Relaxed structures from a DFT study of COOH adsorbed on Ir(211)

They can include metastable forms and reference structures, such as a clean host or a free molecule. Learned potentials proposed many of the starting structures, and made any amorphous part.

A slab (CHIr72O2), relaxed in rev-vdW-DF2 with the first 36 atoms held:
76
Lattice="10.5678 0 0 -2.1136 10.3543 0 0 0 25" pbc="T T F"
Ir 9.511 0.863 6
Ir 7.397 2.589 6
Ir 5.284 4.314 6
Ir 3.17 6.04 6
Ir 1.057 7.766 6
Ir -1.057 9.492 6
Ir 3.523 0 6.788
Ir 1.409 1.726 6.788
Ir -0.705 3.451 6.788
Ir 7.75 5.177 6.788
Ir 5.636 6.903 6.788
Ir 3.523 8.629 6.788
Ir 5.988 0.863 7.575
Ir 3.875 2.589 7.575
Ir 1.761 4.314 7.575
Ir -0.352 6.04 7.575
Ir 8.102 7.766 7.575
Ir 5.988 9.492 7.575
Ir 0 0 8.363
Ir 8.454 1.726 8.363
Ir 6.341 3.451 8.363
Ir 4.227 5.177 8.363
Ir 2.114 6.903 8.363
Ir 0 8.629 8.363
Ir 2.466 0.863 9.151
Ir 0.352 2.589 9.151
Ir 8.806 4.314 9.151
Ir 6.693 6.04 9.151
Ir 4.579 7.766 9.151
Ir 2.466 9.492 9.151
Ir 7.045 0 9.938
Ir 4.932 1.726 9.938
Ir 2.818 3.451 9.938
Ir 0.705 5.177 9.938
Ir -1.409 6.903 9.938
Ir 7.045 8.629 9.938
Ir 9.498 0.845 10.719
Ir 7.38 2.57 10.719
Ir 5.271 4.295 10.722
Ir 3.157 6.022 10.72
Ir 1.036 7.746 10.718
Ir -1.071 9.47 10.718
Ir 1.392 1.702 11.457
Ir 9.843 3.425 11.458
Ir 7.734 5.155 11.454
Ir 5.618 6.88 11.453
Ir 3.498 8.603 11.459
Ir 1.387 10.334 11.457
Ir 5.984 0.878 12.262
Ir 3.873 2.602 12.261
Ir 1.766 4.32 12.263
Ir -0.326 6.032 12.293
Ir 8.114 7.768 12.258
Ir 5.994 9.5 12.254
Ir 0.001 0.003 13.148
Ir 8.449 1.727 13.147
Ir 4.223 5.176 13.145
Ir 2.115 6.906 13.131
Ir 0.003 8.631 13.147
Ir 6.348 3.458 13.152
Ir 2.456 0.835 13.774
Ir 0.327 2.562 13.774
Ir 8.796 4.307 13.774
Ir 6.67 6.032 13.774
Ir 4.575 7.758 13.776
Ir 2.457 9.481 13.78
Ir 4.875 1.654 14.502
Ir 0.638 5.137 14.548
Ir 9.076 6.844 14.503
Ir 6.988 8.558 14.502
Ir 4.87 10.283 14.499
Ir 2.764 3.382 14.559
C 2.328 4.047 16.372
O 1.342 4.853 16.522
O 3.017 3.734 17.47
H 2.614 4.213 18.23

A slab (CHIr72O2), relaxed in rev-vdW-DF2 with the first 36 atoms held:
76
Lattice="10.5678 0 0 -2.1136 10.3543 0 0 0 25" pbc="T T F"
Ir 9.511 0.863 6
Ir 7.397 2.589 6
Ir 5.284 4.314 6
Ir 3.17 6.04 6
Ir 1.057 7.766 6
Ir -1.057 9.492 6
Ir 3.523 0 6.788
Ir 1.409 1.726 6.788
Ir -0.705 3.451 6.788
Ir 7.75 5.177 6.788
Ir 5.636 6.903 6.788
Ir 3.523 8.629 6.788
Ir 5.988 0.863 7.575
Ir 3.875 2.589 7.575
Ir 1.761 4.314 7.575
Ir -0.352 6.04 7.575
Ir 8.102 7.766 7.575
Ir 5.988 9.492 7.575
Ir 0 0 8.363
Ir 8.454 1.726 8.363
Ir 6.341 3.451 8.363
Ir 4.227 5.177 8.363
Ir 2.114 6.903 8.363
Ir 0 8.629 8.363
Ir 2.466 0.863 9.151
Ir 0.352 2.589 9.151
Ir 8.806 4.314 9.151
Ir 6.693 6.04 9.151
Ir 4.579 7.766 9.151
Ir 2.466 9.492 9.151
Ir 7.045 0 9.938
Ir 4.932 1.726 9.938
Ir 2.818 3.451 9.938
Ir 0.705 5.177 9.938
Ir -1.409 6.903 9.938
Ir 7.045 8.629 9.938
Ir 9.498 0.843 10.723
Ir 7.384 2.568 10.721
Ir 5.271 4.301 10.719
Ir 3.158 6.023 10.714
Ir 1.042 7.751 10.721
Ir -1.069 9.479 10.723
Ir 3.503 8.61 11.449
Ir 1.394 1.694 11.472
Ir 9.844 3.425 11.452
Ir 7.725 5.148 11.457
Ir 5.617 6.877 11.451
Ir 1.378 10.338 11.473
Ir 1.768 4.31 12.246
Ir 5.974 0.883 12.281
Ir 3.88 2.592 12.255
Ir -0.354 6.049 12.252
Ir 8.108 7.769 12.255
Ir 5.991 9.499 12.254
Ir 2.115 6.9 13.144
Ir -0.001 8.615 13.13
Ir 8.449 1.727 13.152
Ir 6.328 3.434 13.155
Ir 4.235 5.171 13.153
Ir 8.453 10.351 13.152
Ir 0.32 2.581 13.771
Ir 8.797 4.3 13.776
Ir 6.678 6.022 13.775
Ir 4.57 7.741 13.773
Ir 2.488 9.448 13.758
Ir 2.451 0.848 13.902
Ir 2.731 3.472 14.489
Ir 0.639 5.116 14.495
Ir 9.09 6.825 14.502
Ir 6.986 8.552 14.499
Ir 4.907 10.264 14.503
Ir 4.899 1.658 14.551
C 2.731 0.692 15.872
H -1.042 10.259 16.25
O 3.844 1.095 16.341
O 1.865 0.204 16.748
